Relaxed point defects in GaIn4Te5 (Cmcm)

Each is one defect in a periodic cell, named by the atoms that it adds and removes. Nearby atoms may have rearranged, and its site needn't be the most stable one. Unless it was free, the lattice is the bulk crystal's, which may come from another functional.

One In vacancy (Ga8In31Te40, charge -1), relaxed in r2SCAN+rVV10:
79
Lattice="10.6623 -3.6913 0 0 -14.765 0 0 -7.3825 -17.7251" pbc="T T T"
Te 4.256 -17.196 -16.174
Te 6.389 -13.512 -16.092
Te 4.266 -9.787 -16.113
Te 1.967 -20.841 -15.997
Te 1.99 -13.46 -15.959
Te 8.682 -9.772 -15.981
Te 10.637 -13.706 -15.932
Te 6.625 -20.706 -15.57
Te 10.427 -20.944 -15.485
Te 8.676 -17.439 -15.467
In 4.177 -19.626 -14.683
In 2.174 -16.004 -14.672
In 6.366 -15.993 -14.673
In 4.238 -12.27 -14.688
In 8.521 -12.288 -14.674
In 2.109 -8.605 -14.678
In 6.417 -8.612 -14.683
Ga 0.003 -19.726 -14.532
Ga 0.024 -12.302 -14.516
In 8.569 -19.708 -13.284
Ga 0.003 -19.722 -12.058
Ga 0.022 -12.3 -12.052
In 4.174 -19.617 -11.917
In 2.18 -15.995 -11.916
In 6.37 -15.988 -11.901
In 4.239 -12.266 -11.897
In 8.522 -12.287 -11.912
In 2.109 -8.6 -11.903
In 6.42 -8.61 -11.922
Te 10.433 -20.937 -11.106
Te 8.675 -17.431 -11.093
Te 6.622 -20.701 -11.028
Te 10.636 -13.698 -10.647
Te 1.992 -13.454 -10.618
Te 8.681 -9.766 -10.613
Te 1.968 -6.066 -10.591
Te 6.39 -13.504 -10.491
Te 4.273 -9.78 -10.477
Te 4.255 -17.195 -10.411
Te 6.393 -16.039 -7.258
Te 6.375 -8.644 -7.27
Te 4.305 -4.98 -7.268
Te 4.287 -12.347 -7.24
Te 8.68 -19.771 -7.102
Te 1.984 -16.079 -7.074
Te 10.658 -15.852 -7.063
Te 8.682 -12.387 -7.079
Te 1.994 -8.701 -7.067
Te 10.66 -8.449 -7.083
In 4.261 -17.276 -5.838
In 8.52 -17.238 -5.809
In 6.42 -13.58 -5.819
In 2.145 -13.534 -5.803
In 4.267 -9.882 -5.809
In 8.517 -9.832 -5.827
In 6.429 -6.194 -5.822
In 2.147 -6.142 -5.827
Ga 0 -9.849 -5.676
Ga 10.654 -6.149 -5.68
Ga 10.656 -13.535 -3.194
Ga 10.659 -6.163 -3.197
In 4.265 -17.266 -3.054
In 8.521 -9.854 -3.064
In 2.141 -6.153 -3.064
In 8.521 -17.216 -3.048
In 6.432 -13.572 -3.04
In 2.156 -13.527 -3.039
In 4.264 -9.896 -3.023
In 6.421 -6.2 -3.044
Te 1.988 -16.088 -1.802
Te 8.687 -12.386 -1.767
Te 0.002 -12.141 -1.791
Te 1.981 -8.699 -1.793
Te 10.657 -8.469 -1.803
Te 8.683 -5.003 -1.791
Te 6.379 -16.029 -1.604
Te 4.306 -12.363 -1.588
Te 6.397 -8.659 -1.607
Te 4.285 -4.969 -1.628

One In vacancy (Ga8In31Te40, charge -3), relaxed in r2SCAN+rVV10:
79
Lattice="10.6623 -3.6913 0 0 -14.765 0 0 -7.3825 -17.7251" pbc="T T T"
Te 6.441 -20.818 -16.071
Te 4.289 -17.194 -16.064
Te 6.394 -13.506 -16.068
Te 4.291 -9.804 -16.043
Te 1.979 -20.816 -15.914
Te 10.661 -13.687 -15.895
Te 1.985 -13.471 -15.898
Te 8.67 -9.738 -15.885
Te 10.487 -20.964 -15.678
Te 8.7 -17.334 -15.714
In 4.312 -19.7 -14.673
In 6.474 -16.015 -14.661
In 4.242 -12.29 -14.663
In 8.526 -12.285 -14.655
In 2.128 -8.586 -14.655
In 6.416 -8.453 -14.665
In 2.107 -16.051 -14.641
Ga 0.015 -19.618 -14.507
Ga 10.619 -16.019 -14.51
In 8.391 -19.764 -13.26
Ga 0.014 -19.62 -12.024
Ga 10.621 -16.016 -12.026
In 4.314 -19.695 -11.877
In 2.109 -16.045 -11.883
In 6.475 -16.008 -11.882
In 4.245 -12.289 -11.888
In 8.528 -12.285 -11.895
In 2.132 -8.579 -11.889
In 6.418 -8.449 -11.875
Te 10.493 -20.964 -10.85
Te 8.699 -17.326 -10.819
Te 8.667 -9.743 -10.652
Te 1.99 -13.46 -10.636
Te 0.002 -9.988 -10.65
Te 1.985 -6.045 -10.625
Te 6.442 -20.809 -10.473
Te 4.296 -17.194 -10.475
Te 6.396 -13.498 -10.478
Te 4.291 -9.804 -10.505
Te 6.382 -16.032 -7.254
Te 6.376 -8.66 -7.262
Te 4.293 -4.98 -7.278
Te 4.286 -12.349 -7.215
Te 8.682 -19.772 -7.091
Te 1.988 -16.08 -7.08
Te 10.659 -15.845 -7.054
Te 1.988 -8.701 -7.052
Te 10.659 -8.462 -7.076
Te 8.672 -12.387 -7.04
In 4.258 -17.286 -5.83
In 8.513 -17.231 -5.811
In 6.407 -13.591 -5.782
In 2.137 -13.542 -5.789
In 4.266 -9.878 -5.789
In 8.514 -9.825 -5.799
In 6.417 -6.196 -5.834
In 2.154 -6.136 -5.811
Ga 0.004 -9.85 -5.651
Ga 0 -2.463 -5.683
Ga 10.66 -13.541 -3.166
Ga 0.002 -2.47 -3.198
In 4.272 -17.26 -3.043
In 8.512 -17.208 -3.047
In 6.416 -13.578 -2.997
In 2.153 -13.521 -3.026
In 4.256 -9.9 -3.003
In 8.515 -9.848 -3.035
In 2.142 -6.159 -3.047
In 6.407 -6.208 -3.049
Te 1.986 -16.088 -1.791
Te 10.657 -15.844 -1.766
Te 8.686 -12.386 -1.752
Te 1.981 -8.699 -1.76
Te 10.66 -8.459 -1.789
Te 8.676 -5.004 -1.801
Te 6.381 -16.042 -1.568
Te 4.289 -12.36 -1.557
Te 6.385 -8.651 -1.583
Te 4.286 -4.966 -1.613

One In vacancy (Ga8In31Te40, charge -2, atomic moments summing to 0.6 μB), relaxed in r2SCAN+rVV10:
79
Lattice="10.6623 -3.6913 0 0 -14.765 0 0 -7.3825 -17.7251" pbc="T T T"
Te 4.273 -17.193 -16.116
Te 6.385 -13.5 -16.072
Te 4.261 -9.799 -16.083
Te 1.969 -20.838 -15.959
Te 10.648 -13.69 -15.903
Te 1.979 -13.465 -15.923
Te 8.673 -9.754 -15.927
Te 6.559 -20.743 -15.725
Te 10.47 -20.963 -15.565
Te 8.68 -17.366 -15.586
In 4.214 -19.654 -14.661
In 6.41 -15.992 -14.656
In 4.231 -12.278 -14.667
In 8.519 -12.285 -14.657
In 2.118 -8.593 -14.653
In 6.4 -8.563 -14.663
In 2.148 -16.027 -14.646
Ga 0.013 -19.684 -14.509
Ga 10.652 -15.997 -14.504
In 8.537 -19.702 -13.266
Ga 0.012 -19.684 -12.029
Ga 10.655 -15.994 -12.031
In 4.21 -19.651 -11.887
In 2.151 -16.024 -11.889
In 6.414 -15.988 -11.881
In 4.234 -12.277 -11.882
In 8.52 -12.284 -11.895
In 2.117 -8.589 -11.88
In 6.4 -8.561 -11.895
Te 10.473 -20.962 -10.97
Te 8.684 -17.361 -10.946
Te 6.555 -20.742 -10.828
Te 10.643 -13.684 -10.634
Te 1.985 -13.461 -10.618
Te 8.668 -9.757 -10.622
Te 1.967 -6.068 -10.577
Te 6.387 -13.494 -10.472
Te 4.267 -9.799 -10.466
Te 4.278 -17.194 -10.425
Te 6.392 -16.032 -7.25
Te 6.376 -8.651 -7.263
Te 4.304 -4.979 -7.266
Te 4.289 -12.351 -7.216
Te 8.683 -19.772 -7.094
Te 1.985 -16.076 -7.065
Te 8.678 -12.385 -7.052
Te 0.001 -4.761 -7.072
Te 10.661 -15.848 -7.047
Te 1.993 -8.703 -7.049
In 4.264 -17.277 -5.83
In 8.517 -17.237 -5.803
In 6.417 -13.585 -5.79
In 2.143 -13.534 -5.781
In 4.27 -9.881 -5.79
In 8.518 -9.826 -5.808
In 6.427 -6.195 -5.822
In 2.154 -6.14 -5.814
Ga 0.001 -9.848 -5.653
Ga 10.657 -6.151 -5.672
Ga 10.657 -13.536 -3.169
Ga 0.001 -2.469 -3.189
In 2.144 -6.156 -3.05
In 4.268 -17.264 -3.044
In 8.518 -17.213 -3.039
In 6.426 -13.576 -3.008
In 2.156 -13.522 -3.017
In 4.265 -9.898 -3.003
In 8.52 -9.852 -3.044
In 6.417 -6.203 -3.04
Te 1.99 -16.088 -1.786
Te 10.66 -15.836 -1.768
Te 1.985 -8.699 -1.77
Te 10.661 -8.465 -1.791
Te 8.681 -5.003 -1.786
Te 8.686 -12.384 -1.746
Te 6.378 -16.037 -1.577
Te 4.302 -12.362 -1.559
Te 6.395 -8.654 -1.587
Te 4.286 -4.967 -1.615

One Ga vacancy (Ga7In32Te40, charge -1), loosely relaxed in r2SCAN+rVV10:
79
Lattice="10.6623 -3.6913 0 0 -14.765 0 0 -7.3825 -17.7251" pbc="T T T"
Te 4.231 -9.979 -16.205
Te 8.643 -9.879 -16.18
Te 2.095 -20.948 -16.144
Te 6.562 -20.901 -16.131
Te 6.314 -13.67 -16.113
Te 4.198 -17.222 -16.049
Te 10.635 -13.832 -15.968
Te 8.683 -17.343 -15.801
Te 1.887 -13.687 -15.833
In 8.485 -12.3 -14.896
In 6.454 -8.736 -14.933
In 2.13 -8.625 -14.879
In 4.258 -19.816 -14.849
Te 0.034 -18.116 -14.721
In 4.196 -12.394 -14.722
In 6.384 -16.09 -14.631
Ga 10.636 -16.058 -14.484
In 8.561 -19.864 -14.418
In 2.143 -16.158 -14.392
Ga 0.005 -19.179 -12.197
In 6.336 -8.467 -12.158
In 4.328 -19.54 -12.072
In 8.537 -12.213 -12.143
In 2.123 -8.53 -12.126
Ga 0.002 -12.215 -12.003
In 4.229 -12.158 -11.951
In 6.413 -15.849 -11.858
In 8.458 -19.534 -11.692
In 2.212 -15.839 -11.664
Te 8.727 -9.555 -11.029
Te 1.916 -5.877 -11.001
Te 10.655 -13.522 -10.747
Te 4.265 -9.656 -10.596
Te 6.283 -20.888 -10.491
Te 8.676 -16.963 -10.528
Te 2.012 -13.258 -10.537
Te 6.42 -13.31 -10.546
Te 0.002 -17.175 -10.449
Te 4.367 -17.187 -10.41
Te 6.384 -8.66 -7.27
Te 6.383 -16.023 -7.221
Te 4.293 -12.345 -7.238
Te 4.278 -4.961 -7.233
Te 8.689 -12.381 -7.084
Te 1.997 -8.7 -7.091
Te -0.001 -4.775 -7.07
Te 8.663 -19.754 -7.036
Te 1.996 -16.057 -7.035
Te 0.002 -12.157 -7.032
In 4.26 -17.264 -5.796
In 8.514 -17.209 -5.762
In 6.428 -13.556 -5.802
In 2.16 -13.51 -5.764
In 4.265 -9.876 -5.819
In 8.517 -9.839 -5.812
In 2.138 -6.16 -5.812
In 6.4 -6.214 -5.811
Ga 0.01 -9.833 -5.68
Ga 0.001 -2.471 -5.671
Ga 0.009 -9.845 -3.203
Ga 10.66 -6.166 -3.191
In 8.52 -9.851 -3.055
In 2.143 -6.171 -3.059
In 4.249 -17.262 -3.023
In 8.517 -17.219 -3.001
In 6.421 -13.573 -3.027
In 2.152 -13.525 -3.002
In 4.266 -9.899 -3.039
In 6.417 -6.214 -3.034
Te 1.97 -16.089 -1.781
Te 8.701 -12.388 -1.784
Te 0.002 -12.124 -1.774
Te 1.99 -8.713 -1.789
Te 8.679 -5.021 -1.783
Te 0.002 -4.788 -1.808
Te 6.364 -16.026 -1.594
Te 4.305 -12.341 -1.587
Te 6.387 -8.675 -1.603
Te 4.279 -4.986 -1.63

One Ga vacancy (Ga7In32Te40, charge -3), relaxed in r2SCAN+rVV10:
79
Lattice="10.6623 -3.6913 0 0 -14.765 0 0 -7.3825 -17.7251" pbc="T T T"
Te 6.372 -13.509 -16.071
Te 4.271 -9.797 -16.07
Te 6.417 -20.871 -16.019
Te 1.978 -20.827 -16.015
Te 0.027 -17.372 -16.033
Te 4.285 -17.207 -16.038
Te 8.729 -9.735 -15.965
Te 8.677 -17.136 -15.891
Te 1.992 -13.448 -15.883
Te 10.659 -13.659 -15.835
In 8.668 -19.76 -14.693
In 4.152 -19.748 -14.701
In 2.039 -16.067 -14.69
In 6.408 -15.966 -14.66
In 4.252 -12.245 -14.672
In 8.498 -12.169 -14.696
In 6.516 -8.653 -14.713
In 2.155 -8.475 -14.687
Ga 10.659 -15.98 -14.513
Ga 0.008 -19.698 -12.575
Ga 10.658 -15.979 -12.035
In 4.188 -19.725 -11.914
In 8.626 -19.727 -11.925
In 2.067 -16.039 -11.917
In 6.405 -15.964 -11.896
In 4.249 -12.251 -11.898
In 8.492 -12.216 -11.923
In 6.476 -8.636 -11.917
In 2.162 -8.52 -11.916
Te 8.675 -17.146 -10.654
Te 10.658 -13.65 -10.712
Te 1.988 -13.456 -10.661
Te 0.016 -17.38 -10.578
Te 8.683 -9.761 -10.583
Te 1.988 -6.072 -10.563
Te 6.414 -20.877 -10.549
Te 4.273 -17.207 -10.52
Te 6.375 -13.5 -10.482
Te 4.278 -9.796 -10.488
Te 6.37 -8.65 -7.271
Te 4.287 -4.962 -7.258
Te 6.373 -16.039 -7.243
Te 4.274 -12.353 -7.234
Te 8.667 -19.761 -7.075
Te 1.99 -16.069 -7.068
Te 8.675 -12.393 -7.059
Te 1.977 -8.707 -7.072
Te 10.654 -8.465 -7.071
Te 10.656 -15.849 -7.031
In 4.251 -17.272 -5.806
In 8.502 -17.226 -5.781
In 6.405 -13.581 -5.798
In 2.145 -13.533 -5.77
In 4.259 -9.877 -5.817
In 8.504 -9.833 -5.819
In 6.406 -6.199 -5.818
In 2.146 -6.15 -5.827
Ga 10.659 -6.152 -5.685
Ga -0.001 -9.844 -5.646
Ga 10.658 -13.539 -3.161
Ga 0.002 -2.463 -3.202
In 8.507 -9.844 -3.059
In 2.15 -6.161 -3.067
In 4.263 -17.249 -3.023
In 8.506 -17.215 -3.018
In 6.403 -13.581 -3.016
In 2.143 -13.529 -3.008
In 4.252 -9.897 -3.036
In 6.414 -6.199 -3.036
Te 1.976 -16.09 -1.774
Te 10.652 -15.843 -1.765
Te 8.667 -12.376 -1.771
Te 1.992 -8.693 -1.775
Te 10.661 -8.465 -1.815
Te 8.682 -5.012 -1.782
Te 6.376 -16.034 -1.561
Te 4.284 -12.346 -1.575
Te 6.376 -8.659 -1.601
Te 4.277 -4.967 -1.616

One Ga vacancy (Ga7In32Te40, charge -2, atomic moments summing to 0.6 μB), loosely relaxed in r2SCAN+rVV10:
79
Lattice="10.6623 -3.6913 0 0 -14.765 0 0 -7.3825 -17.7251" pbc="T T T"
Te 6.41 -20.883 -16.111
Te 4.303 -17.183 -16.096
Te 6.365 -13.476 -16.086
Te 4.314 -9.809 -16.132
Te 0.026 -17.379 -15.893
Te 8.677 -17.099 -15.919
Te 1.993 -13.413 -15.915
Te 0.003 -9.96 -15.883
Te 1.882 -20.753 -15.675
Te 8.885 -9.619 -15.462
In 4.258 -19.69 -14.702
In 8.593 -19.701 -14.727
In 2.103 -16.006 -14.716
In 6.404 -15.949 -14.666
In 8.498 -12.259 -14.654
In 4.245 -12.23 -14.662
In 2.196 -8.562 -14.697
In 6.415 -8.584 -14.665
Ga 10.661 -15.959 -14.525
Ga 10.603 -23.493 -12.807
In 8.527 -19.694 -11.966
In 2.137 -16.006 -11.957
Ga 10.654 -15.977 -12.039
In 4.275 -19.683 -11.925
In 6.393 -15.972 -11.889
In 4.246 -12.251 -11.88
In 8.486 -12.326 -11.898
In 2.185 -8.643 -11.936
In 6.382 -8.587 -11.882
Te 0 -17.493 -10.903
Te 1.922 -6.06 -10.851
Te 8.714 -9.749 -10.79
Te 8.676 -17.15 -10.654
Te 1.974 -13.462 -10.658
Te 0.008 -9.99 -10.66
Te 6.411 -20.868 -10.463
Te 4.268 -17.203 -10.482
Te 6.349 -13.517 -10.448
Te 4.277 -9.822 -10.413
Te 6.375 -8.662 -7.256
Te 4.272 -4.969 -7.25
Te 6.378 -16.041 -7.234
Te 4.277 -12.359 -7.214
Te 8.68 -19.769 -7.072
Te 1.984 -16.075 -7.07
Te 8.678 -12.392 -7.051
Te 1.976 -8.702 -7.063
Te 10.657 -8.46 -7.089
Te 10.661 -15.846 -7.041
In 4.248 -17.273 -5.811
In 8.517 -17.228 -5.791
In 6.412 -13.583 -5.787
In 2.134 -13.539 -5.774
In 4.253 -9.88 -5.804
In 8.521 -9.832 -5.812
In 6.408 -6.199 -5.825
In 2.13 -6.149 -5.813
Ga 0.002 -2.471 -5.675
Ga 0.001 -9.85 -5.641
Ga 10.66 -13.55 -3.151
Ga 0.004 -2.466 -3.191
In 8.517 -9.843 -3.052
In 2.141 -6.163 -3.054
In 4.26 -17.261 -3.029
In 8.531 -17.215 -3.031
In 6.409 -13.574 -3.006
In 2.13 -13.529 -3.013
In 4.244 -9.888 -3.023
In 6.418 -6.198 -3.044
Te 1.982 -16.087 -1.772
Te 8.676 -12.377 -1.762
Te 1.984 -8.695 -1.76
Te 10.661 -8.462 -1.802
Te 8.681 -5.006 -1.782
Te 10.656 -15.845 -1.737
Te 6.386 -16.045 -1.585
Te 4.273 -12.348 -1.58
Te 6.381 -8.655 -1.607
Te 4.282 -4.973 -1.621

One Te vacancy (Ga8In32Te39, charge +2), relaxed in r2SCAN+rVV10:
79
Lattice="10.6623 -3.6913 0 0 -14.765 0 0 -7.3825 -17.7251" pbc="T T T"
Te 4.259 -17.194 -16.175
Te 6.383 -13.455 -16.183
Te 6.369 -20.879 -16.142
Te 4.308 -9.767 -16.15
Te 1.969 -20.802 -15.966
Te 8.688 -17.13 -16.006
Te 1.969 -13.441 -16.01
Te 0.011 -9.989 -15.962
Te 8.699 -9.702 -15.977
In 4.22 -19.631 -14.658
In 6.412 -15.898 -14.737
In 8.519 -12.314 -14.703
In 4.269 -12.222 -14.723
In 2.159 -8.65 -14.671
In 6.414 -8.572 -14.648
In 8.09 -19.415 -14.513
In 2.564 -15.718 -14.517
Ga 0.002 -12.283 -14.547
Ga 0 -20.248 -14.324
Ga 0.001 -12.298 -12.065
In 4.242 -19.662 -11.871
In 6.408 -15.955 -11.937
In 4.25 -12.269 -11.936
In 8.51 -12.317 -11.933
In 2.156 -8.63 -11.904
In 6.423 -8.594 -11.872
Ga -0.001 -5.061 -11.883
In 8.508 -19.681 -11.784
In 2.177 -15.988 -11.781
Te 0.012 -17.424 -10.71
Te 10.658 -13.686 -10.68
Te 8.677 -17.109 -10.643
Te 1.98 -13.42 -10.634
Te 8.64 -9.82 -10.556
Te 2.031 -6.12 -10.554
Te 6.369 -13.503 -10.51
Te 4.288 -9.829 -10.481
Te 6.363 -20.898 -10.437
Te 4.333 -17.206 -10.446
Te 6.381 -16.029 -7.256
Te 4.285 -12.353 -7.259
Te 6.369 -8.654 -7.252
Te 4.28 -4.958 -7.239
Te 8.681 -19.769 -7.086
Te 1.987 -16.08 -7.086
Te 10.655 -15.847 -7.079
Te 8.67 -12.391 -7.09
Te 1.987 -8.698 -7.094
Te 10.656 -8.46 -7.067
In 4.258 -17.252 -5.825
In 8.517 -17.223 -5.823
In 6.412 -13.571 -5.824
In 2.139 -13.531 -5.829
In 4.244 -9.89 -5.834
In 8.513 -9.846 -5.827
In 2.136 -6.157 -5.822
In 6.416 -6.192 -5.83
Ga 0 -9.844 -5.702
Ga 0.004 -2.46 -5.685
Ga -0.001 -9.844 -3.219
Ga 0.003 -2.46 -3.198
In 8.527 -17.22 -3.065
In 2.13 -13.535 -3.072
In 4.243 -9.879 -3.06
In 8.519 -9.842 -3.071
In 2.139 -6.155 -3.067
In 6.418 -6.186 -3.055
In 4.25 -17.255 -3.05
In 6.422 -13.569 -3.047
Te 1.983 -16.074 -1.795
Te 8.69 -12.383 -1.799
Te 0 -12.135 -1.812
Te 1.975 -8.699 -1.804
Te 10.659 -8.462 -1.818
Te 8.68 -4.998 -1.799
Te 6.385 -16.036 -1.623
Te 4.272 -12.348 -1.637
Te 6.375 -8.655 -1.638
Te 4.28 -4.961 -1.638

One Te vacancy (Ga8In32Te39, charge -2), loosely relaxed in r2SCAN+rVV10:
79
Lattice="10.6623 -3.6913 0 0 -14.765 0 0 -7.3825 -17.7251" pbc="T T T"
Te 6.404 -13.404 -16.078
Te 4.37 -9.769 -16.058
Te 6.65 -20.799 -16.033
Te 3.964 -17.122 -16.01
Te 2.139 -20.889 -15.92
Te 8.526 -17.006 -15.942
Te 0.068 -9.937 -15.898
Te 8.91 -24.317 -15.823
Te 1.885 -13.631 -15.832
In 9.083 -19.623 -14.878
In 1.204 -16.708 -14.807
In 4.135 -12.302 -14.75
In 4.393 -19.616 -14.727
In 6.211 -15.903 -14.697
In 8.601 -12.17 -14.694
In 6.537 -8.514 -14.655
Ga 10.617 -15.981 -14.592
In 2.222 -8.604 -14.614
Ga 0.383 -19.356 -14.494
In 8.571 -19.762 -12.077
In 1.94 -16.126 -12.143
Ga 10.601 -16.006 -12.104
Ga 0.054 -19.718 -12.005
In 4.2 -12.297 -11.97
In 4.26 -19.674 -11.935
In 6.349 -15.994 -11.928
In 8.514 -12.295 -11.932
In 2.153 -8.605 -11.858
In 6.449 -8.575 -11.873
Te 1.93 -13.55 -10.784
Te 8.63 -17.178 -10.707
Te 10.649 -13.706 -10.679
Te 4.158 -17.166 -10.578
Te 8.678 -9.808 -10.591
Te 10.595 -21.109 -10.526
Te 6.404 -20.851 -10.497
Te 6.354 -13.503 -10.534
Te 4.305 -9.853 -10.489
Te 2.063 -6.1 -10.547
Te 6.371 -16.039 -7.262
Te 4.284 -12.347 -7.243
Te 6.379 -8.641 -7.241
Te 4.289 -4.956 -7.23
Te 8.668 -19.764 -7.054
Te 1.993 -16.077 -7.063
Te 8.674 -12.381 -7.069
Te 0.004 -12.16 -7.068
Te 1.994 -8.693 -7.072
Te -0.001 -4.78 -7.044
In 4.26 -17.261 -5.797
In 8.512 -17.212 -5.808
In 6.412 -13.585 -5.816
In 2.148 -13.531 -5.794
In 4.26 -9.883 -5.81
In 8.509 -9.835 -5.794
In 6.406 -6.188 -5.785
In 2.15 -6.148 -5.791
Ga 0.004 -9.847 -5.685
Ga 0.002 -2.459 -5.67
Ga 0.008 -9.838 -3.207
Ga 0.007 -2.462 -3.188
In 4.271 -17.261 -3.014
In 8.522 -17.206 -3.046
In 6.42 -13.576 -3.033
In 2.163 -13.52 -3.033
In 4.256 -9.883 -3.028
In 8.508 -9.819 -3.033
In 6.401 -6.186 -3.004
In 2.142 -6.14 -3.031
Te 1.989 -16.072 -1.781
Te 8.693 -12.38 -1.792
Te 0.009 -12.129 -1.791
Te 1.978 -8.697 -1.784
Te 10.658 -8.449 -1.78
Te 8.687 -4.989 -1.783
Te 6.395 -16.027 -1.581
Te 4.302 -12.344 -1.587
Te 6.361 -8.653 -1.576
Te 4.271 -4.958 -1.573

One Te vacancy (Ga8In32Te39, charge -4), relaxed in r2SCAN+rVV10:
79
Lattice="10.6623 -3.6913 0 0 -14.765 0 0 -7.3825 -17.7251" pbc="T T T"
Te 6.363 -20.881 -16.051
Te 6.313 -13.636 -16.09
Te 1.989 -20.865 -15.979
Te 8.657 -17.158 -15.958
Te 4.27 -9.824 -16.046
Te 0.071 -17.387 -15.869
Te 10.622 -13.692 -15.825
Te 1.889 -13.432 -15.841
Te 8.646 -9.788 -15.843
In 2.849 -16.239 -15.25
In 4.288 -19.052 -14.955
In 5.929 -16.443 -14.86
In 8.565 -19.697 -14.707
In 4.218 -12.352 -14.691
In 8.391 -12.376 -14.68
In 2.128 -8.563 -14.657
In 6.386 -8.544 -14.642
Ga 0.063 -19.695 -14.547
Ga 10.57 -16.022 -14.487
In 2.3 -16.144 -12.325
Ga 0.024 -19.706 -12.051
In 4.258 -19.636 -12.079
Ga 10.606 -16.076 -12.011
In 6.365 -15.973 -12
In 8.528 -19.703 -11.93
In 8.425 -12.363 -11.912
In 4.238 -12.326 -11.896
In 2.108 -8.584 -11.895
In 6.389 -8.563 -11.862
Te 0.075 -17.36 -10.772
Te 1.971 -13.594 -10.761
Te 10.626 -13.711 -10.689
Te 8.674 -9.796 -10.671
Te 8.659 -17.199 -10.574
Te 1.975 -6.082 -10.598
Te 6.4 -20.88 -10.452
Te 4.238 -9.826 -10.478
Te 4.26 -17.222 -10.421
Te 6.348 -13.482 -10.369
Te 6.392 -16.019 -7.245
Te 4.276 -12.332 -7.243
Te 6.38 -8.621 -7.239
Te 4.285 -4.958 -7.247
Te 8.678 -19.743 -7.075
Te 1.981 -16.05 -7.095
Te 8.675 -12.35 -7.079
Te 0.003 -12.135 -7.065
Te 1.98 -8.67 -7.065
Te 0.007 -4.741 -7.035
In 4.245 -17.244 -5.838
In 8.527 -17.203 -5.786
In 6.416 -13.554 -5.804
In 2.143 -13.518 -5.79
In 4.251 -9.864 -5.812
In 8.513 -9.813 -5.79
In 6.416 -6.16 -5.779
In 2.155 -6.13 -5.782
Ga 10.651 -13.521 -5.654
Ga 0.007 -2.416 -5.652
Ga 0.02 -9.822 -3.151
Ga 0.006 -2.427 -3.156
In 4.262 -17.236 -3.048
In 8.531 -17.196 -3.012
In 2.147 -13.513 -3.018
In 6.451 -13.535 -3.004
In 4.25 -9.855 -3.021
In 8.518 -9.82 -3.018
In 6.431 -6.17 -2.978
In 2.158 -6.129 -3.013
Te 0.003 -4.745 -1.769
Te 2.008 -16.06 -1.744
Te 8.708 -12.348 -1.723
Te 0.012 -12.13 -1.742
Te 2.003 -8.667 -1.717
Te 8.697 -4.969 -1.713
Te 6.373 -16.012 -1.581
Te 4.293 -12.316 -1.575
Te 6.371 -8.654 -1.552
Te 4.285 -4.92 -1.578

One Te vacancy (Ga8In32Te39, charge +1, atomic moments summing to 0.6 μB), relaxed in r2SCAN+rVV10:
79
Lattice="10.6623 -3.6913 0 0 -14.765 0 0 -7.3825 -17.7251" pbc="T T T"
Te 6.364 -13.472 -16.139
Te 4.309 -9.787 -16.13
Te 6.658 -20.827 -16.01
Te 3.987 -17.124 -16.023
Te 0.002 -9.972 -15.97
Te 2.043 -20.776 -15.891
Te 8.605 -17.188 -15.86
Te 1.908 -13.511 -15.892
Te 8.766 -9.679 -15.908
In 9.1 -19.797 -14.73
In 4.401 -19.603 -14.699
In 1.552 -16.119 -14.713
In 6.264 -15.948 -14.716
In 4.212 -12.281 -14.709
In 8.524 -12.307 -14.698
In 2.151 -8.64 -14.679
In 6.429 -8.556 -14.671
Ga 10.605 -15.954 -14.564
Ga 0.069 -20.005 -14.3
Ga 10.644 -15.955 -12.075
In 8.592 -19.717 -11.94
In 4.286 -19.642 -11.921
In 2.078 -16.018 -11.934
In 6.384 -15.931 -11.934
In 4.236 -12.257 -11.929
In 8.522 -12.303 -11.934
In 2.143 -8.627 -11.916
In 6.406 -8.59 -11.897
Ga 0.021 -19.65 -11.828
Te 8.654 -17.143 -10.715
Te 10.654 -13.668 -10.658
Te 1.961 -13.455 -10.698
Te 8.658 -9.789 -10.605
Te 2.055 -6.094 -10.613
Te 6.425 -20.865 -10.516
Te 0.006 -17.361 -10.505
Te 4.258 -17.166 -10.522
Te 6.372 -13.474 -10.504
Te 4.278 -9.809 -10.475
Te 6.373 -16.029 -7.265
Te 4.282 -12.343 -7.254
Te 6.369 -8.647 -7.255
Te 4.292 -4.957 -7.253
Te 8.671 -19.764 -7.067
Te 1.99 -16.071 -7.07
Te 10.658 -15.846 -7.095
Te 8.667 -12.378 -7.096
Te 1.995 -8.694 -7.093
Te 10.655 -8.465 -7.058
In 4.259 -17.26 -5.823
In 8.517 -17.209 -5.828
In 6.412 -13.569 -5.826
In 2.139 -13.518 -5.818
In 4.251 -9.883 -5.817
In 8.505 -9.84 -5.813
In 2.148 -6.154 -5.825
In 6.409 -6.196 -5.815
Ga 10.66 -13.529 -5.715
Ga 0.003 -2.46 -5.683
Ga 0.002 -9.835 -3.234
Ga 0.004 -2.464 -3.196
In 8.528 -17.205 -3.066
In 2.151 -13.517 -3.057
In 8.514 -9.833 -3.051
In 2.135 -6.145 -3.064
In 4.261 -17.26 -3.044
In 6.422 -13.569 -3.043
In 4.255 -9.887 -3.035
In 6.411 -6.2 -3.033
Te 1.988 -16.07 -1.805
Te 8.696 -12.384 -1.804
Te 0.004 -12.121 -1.815
Te 1.973 -8.696 -1.813
Te 10.66 -8.457 -1.805
Te 8.681 -4.991 -1.808
Te 6.388 -16.034 -1.617
Te 4.293 -12.353 -1.6
Te 6.373 -8.661 -1.596
Te 4.273 -4.964 -1.627
